Relaxed surfaces of Zn2PtO4 (P4122)

Miller indices refer to the conventional cell with roughly a = 6.1 Å, c = 8.5 Å. A slab's termination, or an adsorbate's site, needn't be the most stable one. Unless it was free, the lattice is the bulk crystal's, which may come from another functional.

A (110) slab (48 O, 12 Pt and 24 Zn atoms), relaxed in r2SCAN:
84
Lattice="8.5122 0 0 0 8.5572 0 0 0 27.0557" pbc="T T F"
O 0.165 0.852 7.881
O 6.303 7.702 7.883
O 2.008 3.076 8.112
O 4.459 5.48 8.112
Zn 0.147 3.328 8.199
Zn 6.321 5.23 8.199
Pt 2.115 1.066 8.273
Zn 6.618 1.06 8.317
O 6.686 3.101 8.305
O 8.295 5.455 8.305
Pt 4.352 7.49 8.273
Zn 8.365 7.494 8.317
O 4.162 0.941 8.354
O 2.305 7.614 8.355
Zn 3.234 4.278 9.084
O 2.228 1.063 10.229
O 4.24 7.493 10.229
O 6.351 1.242 10.312
Pt 6.432 3.217 10.327
O 8.438 3.297 10.321
Pt 0.037 5.34 10.328
O 6.543 5.259 10.321
O 0.118 7.315 10.313
Zn 4.295 1.056 10.399
O 4.404 3.211 10.431
O 2.065 5.346 10.432
Zn 2.174 7.501 10.399
Zn 1.095 2.169 11.428
Zn 5.374 6.388 11.428
Zn 6.43 0.977 12.322
Zn 0.038 7.58 12.322
O 4.335 1.191 12.428
O 6.29 3.165 12.352
O 0.178 5.392 12.352
O 2.134 7.366 12.428
Pt 4.286 3.204 12.48
Pt 2.182 5.353 12.481
O 8.495 1.046 12.567
O 2.275 3.319 12.559
O 4.194 5.238 12.559
O 6.485 7.511 12.567
Zn 3.234 0 13.539
Zn 7.49 4.278 13.517
O 6.531 0.96 14.496
O 4.239 3.232 14.488
O 2.229 5.325 14.489
O 8.45 7.598 14.496
Pt 0.03 1.075 14.575
O 0.078 3.087 14.628
O 6.39 5.47 14.628
Pt 6.438 7.483 14.575
O 2.034 1.114 14.704
Zn 2.174 3.301 14.734
Zn 4.294 5.256 14.734
O 4.435 7.444 14.704
Zn 5.351 2.109 15.628
Zn 1.118 6.448 15.628
O 0.148 1.068 16.624
O 6.321 7.49 16.624
O 4.182 0.981 16.735
Pt 2.176 1.062 16.729
O 2.094 3.037 16.744
Zn 0.038 3.223 16.657
Zn 6.43 5.335 16.656
O 4.374 5.521 16.743
Pt 4.293 7.496 16.728
O 2.287 7.577 16.735
O 6.484 3.215 16.827
O 8.497 5.343 16.827
Zn 7.49 0.001 17.972
Zn 2.362 3.218 18.739
O 8.418 3.337 18.701
O 6.561 5.221 18.701
Zn 4.109 5.342 18.739
O 2.43 1.177 18.751
Pt 6.371 3.213 18.782
Pt 0.096 5.346 18.782
O 4.038 7.381 18.751
Zn 4.403 0.95 18.857
O 6.264 1.203 18.943
O 0.203 7.356 18.943
Zn 2.065 7.606 18.856
O 4.421 3.427 19.175
O 2.047 5.134 19.173

A (110) slab (48 O, 12 Pt and 24 Zn atoms), relaxed in r2SCAN with the first 28 atoms held:
84
Lattice="8.5122 0 0 0 8.5572 0 0 0 26.1055" pbc="T T F"
Zn 1.064 2.164 11.389
Zn 5.32 6.393 11.389
O 6.274 3.136 12.339
O 0.11 5.421 12.339
Zn 6.384 0.983 12.372
O 4.306 1.18 12.442
O 2.078 7.377 12.442
Zn 0 7.574 12.372
Pt 4.256 3.187 12.48
O 2.238 3.328 12.531
O 4.146 5.229 12.531
Pt 2.128 5.37 12.48
O 8.462 1.053 12.568
O 6.434 7.504 12.568
Zn 7.448 4.279 13.503
Zn 3.192 0 13.552
O 6.495 0.95 14.524
O 4.206 3.225 14.487
O 2.178 5.332 14.487
O 8.402 7.607 14.524
Pt 0 1.091 14.576
O 0.05 3.099 14.614
O 6.334 5.458 14.614
Pt 6.384 7.466 14.576
O 2.018 1.143 14.717
Zn 2.128 3.295 14.684
Zn 4.256 5.262 14.684
O 4.366 7.414 14.717
O 4.097 0.866 7.615
O 2.288 7.691 7.615
Zn 5.423 1.987 7.926
Zn 0.961 6.57 7.926
Pt 2.104 1.12 8.015
Pt 4.28 7.437 8.015
O 0.105 1.169 8.097
O 2.049 3.119 8.133
O 4.335 5.438 8.133
O 6.279 7.388 8.097
Zn 0.109 3.127 8.245
Zn 6.275 5.431 8.245
O 6.537 3.337 8.294
O 8.359 5.22 8.294
Zn 7.448 0 9.126
Zn 3.192 4.279 9.164
O 2.195 1.05 10.207
O 6.23 1.204 10.216
O 0.154 7.353 10.216
O 4.189 7.507 10.207
Pt 6.382 3.21 10.333
O 8.387 3.333 10.348
O 6.51 5.224 10.348
Pt 0.002 5.347 10.333
O 4.367 3.13 10.402
O 2.017 5.427 10.402
Zn 4.184 0.939 10.459
Zn 2.2 7.618 10.459
Zn 5.309 2.093 15.655
Zn 1.075 6.464 15.655
O 0.116 1.11 16.614
O 6.268 7.447 16.614
O 4.148 0.95 16.725
O 2.128 3.086 16.716
Zn 0.084 3.232 16.712
Zn 6.3 5.325 16.712
O 4.256 5.471 16.716
O 2.236 7.607 16.725
Pt 2.142 1.078 16.759
O 6.456 3.231 16.767
O 8.441 5.327 16.767
Pt 4.242 7.48 16.759
Zn 7.448 0 17.996
Zn 3.192 4.279 18.032
O 2.266 0.938 18.711
Pt 6.356 3.173 18.717
O 8.348 3.388 18.714
O 6.548 5.169 18.714
Pt 0.028 5.384 18.717
O 4.118 7.619 18.711
Zn 4.269 1.074 18.883
O 6.247 1.201 18.886
O 4.404 3.055 18.94
O 1.98 5.502 18.94
O 0.137 7.357 18.886
Zn 2.115 7.483 18.883

A (100) slab (64 O, 16 Pt and 32 Zn atoms), relaxed in r2SCAN:
112
Lattice="8.5122 0 0 0 12.1017 0 0 0 26.3217" pbc="T T F"
O 6.475 1.486 7.119
O 6.293 4.565 7.119
O 6.477 7.538 7.122
O 6.291 10.614 7.122
Zn 5.186 0.121 7.425
Zn 7.582 5.93 7.425
Zn 5.189 6.173 7.428
Zn 7.58 11.98 7.428
Pt 6.384 3.025 8.487
Pt 6.384 9.076 8.492
O 3.802 0.206 8.624
O 4.356 2.928 8.635
O 8.412 3.123 8.635
O 0.454 5.845 8.624
O 3.804 6.258 8.627
O 4.357 8.979 8.64
O 8.412 9.173 8.64
O 0.452 11.895 8.627
Zn 0.783 1.551 9.146
Zn 3.474 4.5 9.146
Zn 0.784 7.601 9.148
Zn 3.472 10.552 9.148
O 6.256 1.562 9.897
O 6.513 4.489 9.897
O 6.256 7.614 9.902
O 6.513 10.539 9.902
Pt 4.239 1.516 10.087
Pt 0.018 4.535 10.087
Pt 4.239 7.567 10.091
Pt 0.017 10.585 10.091
O 2.241 1.579 10.378
O 2.015 4.472 10.378
O 2.242 7.63 10.382
O 2.014 10.522 10.382
O 4.207 0.069 11.512
Zn 7.36 1.52 11.543
Zn 5.408 4.53 11.543
O 0.049 5.981 11.512
O 4.207 6.12 11.515
Zn 7.36 7.571 11.547
Zn 5.408 10.581 11.547
O 0.049 12.032 11.515
O 4.177 2.901 11.616
O 0.079 3.15 11.616
O 4.177 8.951 11.621
O 0.079 9.201 11.621
Zn 2.128 0 11.819
Pt 2.128 3.025 11.765
Zn 2.128 6.051 11.819
Pt 2.128 9.076 11.769
O 2.211 1.551 13.129
O 2.045 4.5 13.129
O 2.212 7.601 13.132
O 2.045 10.551 13.132
Zn 4.256 1.335 13.159
O 6.301 1.55 13.19
O 6.468 4.5 13.19
Zn 0 4.716 13.159
Zn 4.256 7.386 13.163
O 6.301 7.602 13.193
O 6.468 10.551 13.193
Zn 0 10.766 13.163
Zn 6.384 0 14.503
Zn 6.384 6.051 14.503
Pt 6.384 3.025 14.553
Pt 6.384 9.076 14.557
O 4.336 2.901 14.701
O 8.433 3.15 14.701
O 4.335 8.952 14.705
O 8.433 9.201 14.705
O 4.305 0.069 14.807
Zn 1.152 1.521 14.775
Zn 3.104 4.53 14.775
O 8.464 5.982 14.807
O 4.305 6.12 14.81
Zn 1.152 7.571 14.778
Zn 3.104 10.581 14.778
O 8.463 12.032 14.81
O 6.27 1.579 15.94
O 6.498 4.472 15.94
O 6.271 7.63 15.944
O 6.498 10.523 15.944
Pt 4.273 1.517 16.23
Pt 8.495 4.534 16.23
Pt 4.274 7.567 16.235
Pt 8.495 10.585 16.235
O 2.257 1.563 16.42
O 2 4.488 16.42
O 2.257 7.613 16.424
O 1.999 10.539 16.424
Zn 7.728 1.55 17.173
Zn 5.04 4.501 17.173
Zn 7.73 7.602 17.176
Zn 5.039 10.551 17.176
O 4.708 0.207 17.695
O 4.156 2.929 17.681
O 0.101 3.122 17.681
O 8.06 5.844 17.695
O 4.711 6.257 17.698
O 4.156 8.979 17.687
O 0.1 9.174 17.687
O 8.058 11.895 17.698
Pt 2.128 3.025 17.83
Pt 2.128 9.076 17.835
Zn 3.324 0.122 18.894
Zn 0.933 5.929 18.894
Zn 3.326 6.171 18.897
Zn 0.93 11.981 18.897
O 2.035 1.488 19.2
O 2.221 4.563 19.2
O 2.037 7.536 19.203
O 2.219 10.616 19.203

A (001) slab (64 O, 16 Pt and 32 Zn atoms), relaxed in r2SCAN:
112
Lattice="8.5572 0 0 0 8.5572 0 0 0 31.2444" pbc="T T F"
Zn 5.742 0.846 7.907
O 3.081 0.946 7.989
O 5.44 2.88 8.012
O 7.239 5.153 8.055
O 1.196 7.536 8.139
Zn 1.096 1.004 8.207
O 7.613 1.178 8.223
Pt 7.435 3.186 8.247
Zn 5.333 5.234 8.218
O 3.44 5.525 8.241
Pt 3.156 7.506 8.23
O 0.885 3.135 8.345
O 5.22 7.578 8.262
Zn 8.506 6.319 9.034
Zn 3.964 2.186 9.179
O 7.6 3.09 10.198
Zn 3.264 5.258 10.212
O 3.376 7.479 10.18
Zn 7.664 0.88 10.303
O 1.083 1.183 10.31
Pt 1.067 3.191 10.332
O 5.332 5.444 10.316
O 7.393 7.447 10.337
Pt 5.399 7.465 10.297
O 5.437 0.946 10.369
O 3.049 3.257 10.424
O 1.115 5.232 10.4
Zn 2.177 0.024 11.408
Zn 6.44 4.305 11.402
O 3.118 5.371 12.34
O 5.465 7.596 12.314
Pt 5.406 1.088 12.407
O 7.412 1.051 12.363
O 1.168 3.352 12.368
Pt 1.114 5.384 12.424
Zn 7.6 7.554 12.42
O 3.37 1.148 12.536
O 5.356 3.089 12.479
Zn 3.316 3.334 12.463
O 1.075 7.391 12.478
O 7.634 5.412 12.553
Zn 0.031 2.164 13.496
Zn 4.309 6.435 13.482
O 5.269 1.137 14.428
O 3.267 3.104 14.518
O 0.987 5.429 14.452
O 7.538 7.374 14.505
O 1.219 1.054 14.607
Pt 3.226 1.092 14.551
Zn 5.305 3.285 14.562
O 5.491 5.325 14.602
Pt 7.501 5.367 14.565
Zn 1.014 7.575 14.561
O 7.448 3.326 14.677
O 3.172 7.609 14.659
Zn 2.145 4.285 15.627
Zn 6.424 8.551 15.617
O 3.17 0.953 16.567
O 5.497 3.224 16.638
O 7.451 5.227 16.586
O 1.212 7.511 16.642
Zn 1.027 0.994 16.682
O 7.545 1.175 16.726
Pt 7.505 3.186 16.694
Zn 5.293 5.26 16.683
O 3.259 5.461 16.739
Pt 3.222 7.469 16.679
O 0.99 3.142 16.816
O 5.266 7.407 16.793
Zn 4.309 2.114 17.748
Zn 0.031 6.401 17.762
O 7.648 3.13 18.708
O 3.355 7.424 18.691
Zn 7.594 0.944 18.781
O 1.077 1.189 18.765
Pt 1.127 3.191 18.837
Zn 3.321 5.281 18.824
O 5.353 5.444 18.766
Pt 5.392 7.452 18.82
O 5.447 0.926 18.876
O 3.134 3.227 18.882
O 1.186 5.239 18.93
O 7.397 7.465 18.905
Zn 6.455 4.254 19.837
Zn 2.161 8.531 19.842
O 7.327 1.022 20.82
O 5.394 7.603 20.845
Pt 5.346 1.088 20.913
O 5.361 3.096 20.934
O 1.159 3.332 20.875
Zn 3.386 3.399 20.942
Pt 1.12 5.371 20.948
O 3.114 5.389 20.908
O 1.053 7.392 20.928
O 3.321 1.189 21.046
Zn 7.543 7.577 21.033
O 7.655 5.357 21.065
Zn 8.243 2.093 22.066
Zn 4.227 6.517 22.211
O 5.164 1.143 22.899
Pt 3.157 1.092 22.998
O 3.335 3.1 23.021
Zn 5.375 3.275 23.037
O 0.942 5.258 22.982
Pt 7.435 5.33 23.014
O 7.719 7.311 23.004
Zn 1.054 7.601 23.026
O 5.475 5.3 23.106
O 1.161 1.399 23.233
O 2.961 7.683 23.19
O 7.359 3.332 23.256
Zn 1.463 3.432 23.337

A (210) slab (64 O, 16 Pt and 32 Zn atoms), relaxed in r2SCAN:
112
Lattice="8.5122 0 0 0 13.5301 0 0 0 25.1071" pbc="T T F"
O 6.95 13.342 6.091
O 8.424 2.017 7.1
Pt 8.485 0.161 7.185
O 8.486 11.692 7.175
O 4.722 11.636 7.367
Pt 6.551 12.027 7.445
O 2.034 6.737 7.731
O 6.818 6.731 7.922
Zn 0.244 6.836 7.879
O 1.717 0.269 8.097
Zn 7.979 3.41 8.264
Zn 0.786 10.407 8.316
O 4.134 2.23 8.403
Zn 6.326 8.622 8.425
O 4.439 8.966 8.521
Zn 2.234 2.15 8.589
O 8.385 8.813 8.614
O 1.23 3.736 8.887
Zn 3.191 7.526 8.923
Zn 4.443 3.946 9.061
O 6.339 10.783 9.059
Pt 4.337 10.857 9.145
O 6.487 4.126 9.163
O 2.295 10.992 9.279
Zn 4.99 0.91 9.424
O 4.409 5.849 9.719
Pt 6.471 6.045 9.773
O 4.115 12.779 9.872
Pt 2.048 12.934 9.899
O 8.439 6.213 9.952
O 0.082 12.998 10.046
O 2.007 1.299 10.533
O 6.491 7.972 10.453
Pt 8.498 8.154 10.527
Zn 1.026 4.641 10.558
O 2.003 8.174 10.624
Zn 7.441 11.562 10.602
Zn 8.497 1.317 10.684
O 6.407 1.365 10.67
O 4.264 3.472 11.14
O 4.195 10.211 11.063
Zn 6.361 3.327 11.168
O 0.058 10.055 11.157
Zn 2.148 10.21 11.286
O 8.402 3.231 11.427
O 6.223 5.334 11.687
Pt 4.214 5.378 11.744
Zn 5.314 8.81 11.846
O 2.208 12.205 11.779
O 2.203 5.488 11.874
Zn 4.243 12.069 11.921
Zn 3.14 2.061 11.95
O 6.278 12.302 11.982
O 4.114 7.308 12.392
Pt 2.101 7.442 12.507
O 0.089 7.527 12.458
O 4.345 0.591 12.649
Pt 6.357 0.676 12.6
O 8.37 0.81 12.715
O 2.022 9.346 13.125
O 6.459 2.63 13.233
Zn 7.396 6.057 13.157
Zn 8.499 9.579 13.186
O 6.464 9.443 13.328
Zn 1.058 12.838 13.261
Pt 8.47 2.74 13.363
O 1.967 2.784 13.42
O 4.146 4.887 13.68
Zn 6.404 11.439 13.821
Zn 2.105 4.791 13.939
O 4.314 11.593 13.95
O 0.008 4.646 13.967
O 8.451 11.437 14.044
O 2.151 6.753 14.437
Zn 4.241 6.801 14.423
Zn 5.282 3.478 14.549
Zn 3.185 10.086 14.505
O 6.259 13.474 14.483
O 6.263 6.819 14.574
Pt 4.242 13.494 14.58
O 2.235 0.146 14.654
O 4.338 8.65 15.061
O 4.183 1.905 15.155
Pt 6.304 8.714 15.208
O 8.371 8.869 15.235
Pt 2.215 2.073 15.334
O 0.153 2.269 15.388
Zn 0.734 7.208 15.684
O 6.551 10.656 15.828
O 2.231 3.992 15.944
Zn 0.187 4.172 16.046
Pt 0.081 10.791 15.963
O 2.082 10.865 16.048
Zn 7.447 0.592 16.184
O 5.486 4.382 16.22
Zn 6.49 5.968 16.518
O 4.129 12.835 16.493
O 0.183 12.682 16.586
O 8.391 5.888 16.704
Zn 2.07 13.026 16.682
Zn 3.723 4.708 16.844
Zn 5.042 11.241 16.791
O 5.973 7.849 17.01
Zn 4.5 1.282 17.228
O 2.561 1.387 17.185
O 6.29 1.381 17.376
Pt 2.295 9.622 17.662
O 0.466 10.012 17.74
Pt 4.229 7.958 17.922
O 4.23 9.956 17.932
O 4.168 6.101 18.007
O 2.693 8.306 19.016

A (112) slab (64 O, 16 Pt and 32 Zn atoms), relaxed in r2SCAN:
112
Lattice="8.5572 0 0 0 12.0699 0 0 0 26.5156" pbc="T T F"
O 0.899 9.813 7.12
O 1.219 6.742 7.42
Zn 7.67 9.692 7.356
O 5.622 9.755 7.416
O 5.033 6.771 7.534
Pt 3.002 6.494 7.71
O 3.515 4.663 7.855
Zn 2.046 9.844 8.539
O 3.304 8.264 8.636
O 7.223 2.343 8.735
Zn 5.495 5.295 8.737
Pt 5.359 11.233 8.742
O 7.363 11.259 8.746
O 3.399 2.028 8.788
O 7.417 5.099 8.773
Zn 8.453 6.696 8.806
Pt 5.335 8.262 8.767
O 7.322 8.268 8.838
O 3.357 11.312 8.808
Zn 5.309 2.232 8.892
Zn 2.403 3.64 9.013
Zn 8.262 0.813 9.107
O 5.473 9.808 10.095
O 5.19 0.593 10.182
Pt 3.189 0.659 10.205
Pt 7.463 3.72 10.184
O 5.458 3.801 10.153
O 5.219 6.808 10.188
Zn 7.645 9.786 10.166
O 1.181 0.74 10.293
O 0.982 3.755 10.313
O 1.189 6.743 10.429
Zn 3.274 6.841 10.35
O 1.075 9.708 10.394
O 3.142 2.04 11.72
O 7.51 2.28 11.654
O 7.63 5.097 11.695
Pt 1.106 5.205 11.747
O 3.108 5.279 11.7
Zn 6.426 6.71 11.743
Zn 0.982 11.297 11.695
Zn 6.412 0.673 11.792
Zn 0.979 2.143 11.826
Zn 4.282 3.71 11.77
O 3.098 8.229 11.813
Pt 1.092 8.254 11.768
O 7.607 8.339 11.799
Zn 4.256 9.803 11.753
O 7.504 11.117 11.803
O 3.088 11.402 11.761
O 1.046 3.738 13.126
O 1.157 6.691 13.115
O 1.171 0.659 13.216
O 0.927 9.708 13.154
Pt 3.175 0.677 13.261
Zn 7.562 3.64 13.258
Zn 3.283 6.77 13.258
Pt 7.454 9.733 13.255
O 5.449 9.751 13.299
O 5.206 0.702 13.362
O 5.436 3.719 13.401
O 5.325 6.672 13.39
O 3.328 2.071 14.717
Pt 5.37 2.156 14.748
O 7.376 2.182 14.702
Zn 0.004 6.7 14.746
Zn 5.258 8.267 14.69
Zn 2.134 9.737 14.723
O 3.226 11.364 14.713
Zn 8.535 0.608 14.763
Zn 2.147 3.701 14.773
O 7.386 5.132 14.816
Pt 5.384 5.205 14.768
O 3.351 5.313 14.821
O 7.421 8.37 14.795
O 7.366 11.078 14.755
Zn 5.26 11.183 14.82
O 3.231 8.131 14.861
O 5.353 0.703 16.122
O 5.467 3.667 16.087
Zn 7.552 3.569 16.165
O 5.261 6.655 16.202
O 5.46 9.67 16.223
Zn 3.366 0.624 16.35
O 0.941 3.602 16.327
Pt 3.184 6.691 16.331
O 0.911 9.817 16.333
Pt 7.467 9.751 16.311
O 1.194 0.602 16.42
O 1.18 6.609 16.362
Zn 3.983 9.597 17.409
Zn 6.681 6.77 17.502
Zn 1.031 8.178 17.623
Pt 1.057 2.148 17.748
O 3.043 2.142 17.677
Zn 4.175 3.714 17.71
O 3.139 5.311 17.743
O 7.677 8.382 17.727
O 7.636 11.168 17.707
Zn 1.217 5.116 17.778
O 2.944 8.067 17.781
Pt 1.08 11.247 17.773
O 3.085 11.221 17.77
O 7.583 2.146 17.88
Zn 6.325 0.566 17.977
O 7.793 5.748 18.661
Pt 7.281 3.916 18.806
O 0.754 3.639 18.982
O 1.344 0.655 19.099
O 5.498 3.668 19.096
Zn 3.391 0.718 19.16
O 5.177 0.598 19.396

A (103) slab (64 O, 16 Pt and 32 Zn atoms), relaxed in r2SCAN with the first 44 atoms held:
112
Lattice="6.0508 0 0 0 20.0492 0 0 0 24.468" pbc="T T F"
O 3.162 12.252 10.736
O 0.09 2.163 10.833
O 2.889 2.168 10.764
O 1.546 7.087 10.807
O 5.961 12.308 10.776
O 4.472 17.179 10.843
O 1.579 17.221 10.933
O 4.505 7.18 11.007
Zn 1.53 9.062 11.178
Zn 4.521 19.118 11.163
Zn 0 16.022 11.44
Pt 1.482 0.875 11.492
Zn 0 5.776 11.544
Pt 3.025 5.859 11.505
Zn 4.66 10.899 11.492
Pt 3.025 15.939 11.479
Zn 4.521 2.68 11.82
Zn 1.53 12.736 11.806
O 4.505 14.618 11.976
O 1.579 4.577 12.051
O 4.472 4.62 12.141
O 3.162 9.547 12.248
O 5.961 9.491 12.207
O 1.546 14.712 12.176
O 0.09 19.635 12.151
O 2.889 19.631 12.22
Pt 4.569 8.16 12.776
Zn 1.39 18.185 12.776
O 3.162 6.773 13.305
O 5.961 6.829 13.345
O 2.889 16.739 13.333
O 1.546 1.608 13.376
O 4.472 11.701 13.412
O 0.09 16.734 13.402
O 1.579 11.743 13.502
O 4.505 1.702 13.576
Zn 1.53 3.584 13.747
Zn 4.521 13.64 13.732
Zn 0 10.544 14.009
Pt 3.025 10.461 14.048
Zn 0 0.298 14.113
Pt 3.025 0.381 14.074
Zn 4.66 5.421 14.061
Pt 1.482 15.446 14.061
O 3.321 0.417 7.212
Pt 4.155 18.948 7.887
Zn 1.656 8.949 8.013
O 2.965 7.574 8.145
O 3.125 17.373 8.056
O 0.177 7.685 8.155
O 1.521 12.427 8.198
O 4.514 2.626 8.34
O 5.766 17.745 8.283
O 1.594 2.572 8.414
O 4.478 12.594 8.446
Zn 0.027 1.533 8.842
Pt 3.069 1.386 8.908
Zn 4.534 4.37 8.948
Pt 1.508 6.417 8.887
Pt 3.011 11.29 8.87
Zn 6.043 11.379 8.932
Zn 4.632 16.325 8.908
Zn 1.49 14.117 8.999
Zn 1.415 18.125 9.144
Zn 4.574 8.143 9.158
O 4.71 0.113 9.345
O 1.485 10.086 9.511
O 4.552 10.089 9.504
O 1.587 0.109 9.592
O 0.099 5.128 9.592
O 5.917 14.933 9.605
O 2.873 5.074 9.658
O 3.132 14.975 9.668
Zn 1.405 3.605 10.141
Pt 4.544 13.597 10.197
Zn 1.516 7.191 14.421
O 4.507 9.138 14.536
Zn 4.516 17.163 14.508
O 1.568 19.145 14.586
O 5.94 4.003 14.697
O 1.576 9.231 14.733
O 0.112 14.094 14.655
O 4.444 19.168 14.744
O 2.889 14.18 14.788
O 3.153 4.066 14.851
Pt 4.578 2.7 15.358
Zn 1.333 12.655 15.51
O 3.217 1.24 15.938
O 5.963 1.397 15.891
O 2.835 11.209 15.907
O 1.588 16.229 15.921
O 4.505 6.234 15.969
O 0.063 11.134 15.979
O 1.51 6.233 16.07
O 4.606 16.192 16.183
Zn 1.152 18.085 16.216
Zn 4.462 8.152 16.36
Zn 1.558 2.105 16.576
Zn 0.023 5.019 16.595
Pt 2.985 5.017 16.552
Zn 4.499 11.918 16.622
Pt 3.081 14.95 16.576
Zn 6.012 14.886 16.646
Zn 4.916 19.841 16.599
Pt 1.448 9.728 16.656
O 4.516 3.771 17.054
O 1.531 13.822 17.102
O 1.54 3.85 17.242
O 4.464 13.706 17.197
O 0.04 8.702 17.284
O 2.923 8.784 17.323
O 0.158 18.91 17.48

A (001) slab (64 O, 16 Pt and 32 Zn atoms), relaxed in r2SCAN:
112
Lattice="6.0508 0 0 0 12.1017 0 0 0 31.4652" pbc="T T F"
O 1.474 8.808 7.103
O 1.551 6.151 7.183
Zn 0.004 7.487 7.206
O 4.526 6.239 7.305
Pt 3 7.505 7.299
O 4.468 8.895 7.391
Zn 1.568 4.829 8.477
Zn 1.439 10.03 8.49
O 3.259 1.512 9.207
Zn 4.747 5.97 9.234
O 3.124 7.622 9.248
O 5.971 1.52 9.279
Zn 4.6 0.058 9.39
Pt 4.627 2.917 9.398
O 5.947 7.64 9.414
Pt 4.541 9.069 9.369
O 3.114 10.554 9.443
O 5.874 10.563 9.393
O 6.037 4.404 9.46
O 3.218 4.469 9.466
Zn 1.622 1.521 10.286
Zn 1.494 7.589 10.483
O 4.507 3.168 11.349
O 4.489 5.97 11.389
O 4.496 9.254 11.421
Pt 3.053 4.569 11.47
Zn 0.031 4.696 11.474
O 1.627 5.961 11.537
Pt 3.01 10.644 11.484
Zn 6.031 10.737 11.49
O 1.559 12.034 11.51
O 4.463 12.025 11.468
O 1.575 3.155 11.581
O 1.536 9.241 11.589
Zn 4.529 7.591 12.514
Zn 4.519 1.513 12.574
O 0.086 4.483 13.534
O 2.897 4.517 13.496
O 2.883 10.585 13.499
Zn 1.386 0.028 13.583
Pt 1.486 3.041 13.596
Zn 1.408 6.059 13.622
O 0.103 7.635 13.645
Pt 1.485 9.095 13.609
O 0.098 10.545 13.574
O 0.085 1.606 13.658
O 2.887 1.565 13.717
O 2.896 7.612 13.714
Zn 4.526 4.543 14.675
Zn 4.519 10.584 14.664
O 1.541 2.909 15.622
O 1.548 8.957 15.623
O 1.573 0.111 15.678
Zn 0.002 1.411 15.741
Pt 3.021 1.501 15.734
O 1.581 6.159 15.688
Zn 6.049 7.462 15.725
Pt 3.03 7.552 15.731
O 4.469 0.108 15.777
O 4.503 2.906 15.842
O 4.477 6.161 15.787
O 4.51 8.96 15.843
Zn 1.532 4.533 16.801
Zn 1.525 10.594 16.79
O 3.163 7.616 17.748
Zn 4.643 0.008 17.843
O 3.155 1.562 17.751
O 5.948 1.584 17.82
O 5.966 7.657 17.807
Pt 4.566 3.044 17.857
O 5.953 4.494 17.891
Zn 4.665 6.079 17.882
Pt 4.565 9.092 17.869
O 5.965 10.534 17.931
O 3.168 4.534 17.966
O 3.154 10.568 17.969
Zn 1.532 7.564 18.891
Zn 1.522 1.54 18.952
O 4.514 3.191 19.876
O 4.476 9.205 19.884
O 4.423 12.012 19.928
O 1.555 3.203 20.044
Pt 3.041 4.593 19.981
Zn 0.02 4.686 19.975
O 1.588 5.975 19.997
O 4.492 5.983 19.955
Pt 2.998 10.62 19.995
Zn 6.02 10.747 19.991
O 1.544 9.219 20.116
O 1.562 12.021 20.076
Zn 4.557 1.539 20.982
Zn 4.428 7.572 21.179
O 2.937 4.503 22.022
O 0.014 10.455 22.005
O 2.833 10.519 21.999
O 0.104 1.589 22.051
Pt 1.51 3.019 22.096
O 0.177 4.512 22.072
Zn 1.451 6.109 22.075
Pt 1.424 8.968 22.067
O 2.927 1.572 22.217
O 0.08 7.571 22.186
Zn 1.304 12.02 22.232
O 2.792 7.563 22.259
Zn 4.612 3.979 22.975
Zn 4.483 10.88 22.988
O 1.583 2.844 24.074
O 1.525 0.188 24.16
Pt 3.051 1.454 24.166
O 4.5 0.101 24.282
Zn 6.046 1.436 24.26
O 4.577 2.757 24.363
